Relaxed structures: RuO2 on BeTe(001)

The contact is strained to fit the semiconductor's face, in one or more orientations, and the learned potential PET-MAD chose the terminations. DFT then relaxed each cell, with the semiconductor's middle held.

A periodic cell with two interfaces (Be49O72Ru30Te40), relaxed in r2SCAN:
191
Lattice="4.0024 8.0047 0 -8.0047 4.0024 0 -2.1459 3.846 38.4036" pbc="T T T"
Te -4.002 2.001 0
Te 0 2.001 0
Te -4.002 6.003 0
Te 0 6.003 0
Te -4.002 10.006 0
Be -2.001 2.001 1.415
Be -6.004 6.003 1.415
Be -2.001 6.003 1.415
Be 2.001 6.003 1.415
Be -2.001 10.006 1.415
Te -6.003 4.002 2.83
Te -2.001 4.002 2.83
Te -6.003 8.005 2.83
Te -2.001 8.005 2.83
Te 2.001 8.005 2.83
Be -4.002 4.002 4.245
Be 0 4.002 4.245
Be -4.002 8.005 4.245
Be 0 8.005 4.245
Be -4.002 12.007 4.245
Te 0.022 1.99 5.644
Te -0.013 6.009 5.644
Te -4.008 6.004 5.673
Te -3.977 9.994 5.67
Te -0.028 10.024 5.657
Be -1.999 2.048 6.999
Be 1.997 5.933 7.029
Be -6.006 5.912 7.112
Be -2.003 6.096 7.088
Be -1.997 10.033 7.155
Te 1.987 7.999 8.297
Te -1.99 4.074 8.393
Te -6.022 7.902 8.459
Te -1.989 8.08 8.607
Te -6.015 3.97 8.675
Be -0.037 3.993 9.838
Be 0.158 8.025 9.869
Be -4.217 11.986 9.89
Be -3.842 4.036 9.989
Be -4.108 7.993 10.004
Te -0.543 2.008 11.271
Te 0.379 5.994 11.271
Te -4.735 10.008 11.328
Te 0.624 10.003 11.343
Te -3.6 6.031 11.365
Be -4.13 5.79 13.73
O -3.391 4.328 14.43
O -5.581 5.485 14.372
Be -2.317 3.118 14.584
Be -0.306 6.97 14.617
O -1.288 8.214 14.594
Be -2.863 8.426 14.627
O -0.756 2.968 14.664
Be -4.949 4.12 14.735
O 1.269 6.862 14.652
O -3.572 7.006 14.733
O -4.009 9.562 14.691
Be -5.64 9.683 14.745
O 1.049 9.778 15.03
O -1.035 5.704 15.193
Be -7.865 5.799 15.21
O -6.258 8.288 15.161
O -1.598 10.873 15.239
O -4.377 12.347 15.246
Ru -5.2 6.792 15.946
Ru -0.046 4.226 16.029
Ru -2.802 5.617 16.046
Ru 1.808 8.252 16.058
Ru -0.565 9.413 16.083
Ru -3.402 10.815 16.102
O -7.131 6.446 16.57
O -1.83 4.102 16.9
O -4.508 5.255 16.948
O -2.408 9.303 16.911
O -5.206 10.71 16.89
O 0.164 7.894 17.05
O -4.782 8.011 17.443
O 0.526 5.245 17.491
O -2.168 6.68 17.521
O 2.515 9.406 17.464
O -0.096 10.653 17.502
O -2.83 11.941 17.485
Ru -2.382 2.87 18.357
Ru -5.08 4.121 18.391
Ru -7.729 5.457 18.358
Ru -0.419 6.728 18.448
Ru -3.067 8.144 18.379
Ru -5.739 9.467 18.356
O -0.612 2.992 19.207
O -5.992 5.642 19.238
O -3.984 9.659 19.229
O -3.328 4.329 19.262
O 1.348 6.941 19.278
O -1.32 8.277 19.274
O -0.994 5.597 19.837
O -3.66 6.987 19.808
O -6.311 8.306 19.796
O 1.047 9.676 19.775
O -1.646 10.969 19.787
O -4.319 12.334 19.787
Ru -2.739 5.47 20.709
Ru -5.407 6.814 20.681
Ru -8.064 8.121 20.71
Ru -0.716 9.491 20.659
Ru -3.39 10.826 20.661
Ru -6.056 12.175 20.655
O -5.127 10.682 21.548
O -1.807 3.959 21.586
O -4.484 5.341 21.578
O -7.155 6.63 21.587
O 0.206 8.014 21.553
O -2.478 9.317 21.553
O -2.131 6.665 22.101
O -4.822 7.995 22.096
O -7.466 9.348 22.096
O -0.15 10.677 22.082
O -2.79 11.991 22.087
O -5.49 13.297 22.134
Ru -5.046 4.185 22.969
Ru -0.375 6.862 22.965
Ru -3.073 8.144 22.982
Ru -5.706 9.527 22.961
Ru 1.568 10.784 23.011
Ru -3.731 13.434 23.01
O -3.303 4.286 23.928
O -6.005 5.638 23.928
O -8.692 6.892 23.872
O -1.379 8.284 23.895
O -3.966 9.596 23.899
O -6.633 11.009 23.877
O -1.627 11.014 24.332
O -0.97 5.654 24.359
O -3.672 6.915 24.436
O -6.329 8.318 24.351
O 0.932 9.6 24.458
O -4.288 12.216 24.469
Ru -8.08 8.142 25.134
Ru -2.689 5.465 25.32
Ru -5.43 6.827 25.306
Ru -0.884 9.506 25.33
Ru -3.275 10.711 25.343
Ru -6.074 12.124 25.298
O -4.442 5.385 26.228
O 0.146 8.012 26.161
O -5.09 10.639 26.178
O -2.5 9.262 26.435
O -1.631 3.974 26.533
O -7.259 6.788 26.495
Be -5.779 9.331 26.635
Be 1.521 10.646 26.647
O -0.08 10.827 26.645
Be -0.499 6.703 26.687
O -4.784 8.101 26.688
O -2.69 12.145 26.684
Be -1.1 12.057 26.685
Be -3.806 13.311 26.671
O -5.441 13.399 26.688
O -2.079 6.745 26.758
Be -3.185 7.91 26.778
O -7.454 9.379 26.811
Be -8.145 7.992 27.411
Te -8.149 7.523 29.834
Te -0.132 8.403 29.9
Te -4.114 8.497 29.924
Te -0.168 11.26 29.927
Te -4.164 11.385 29.927
Be -2.117 3.728 31.247
Be -6.175 7.919 31.222
Be -2.131 8.019 31.339
Be -2.154 11.707 31.357
Be -6.154 11.865 31.352
Te -2.164 5.858 32.614
Te -6.109 5.833 32.65
Te -6.216 9.855 32.755
Te -6.101 13.834 32.794
Te -2.147 9.854 32.884
Be -4.147 5.847 34.158
Be -8.149 9.85 34.158
Be -4.147 9.85 34.158
Be -0.145 9.85 34.158
Be -4.147 13.852 34.158
Te -8.149 7.848 35.573
Te -4.147 7.848 35.573
Te -0.145 7.848 35.573
Te -4.147 11.851 35.573
Te -0.145 11.851 35.573
Be -2.146 3.846 36.989
Be -6.148 7.848 36.989
Be -2.146 7.848 36.989
Be -6.148 11.851 36.989
Be -2.146 11.851 36.989
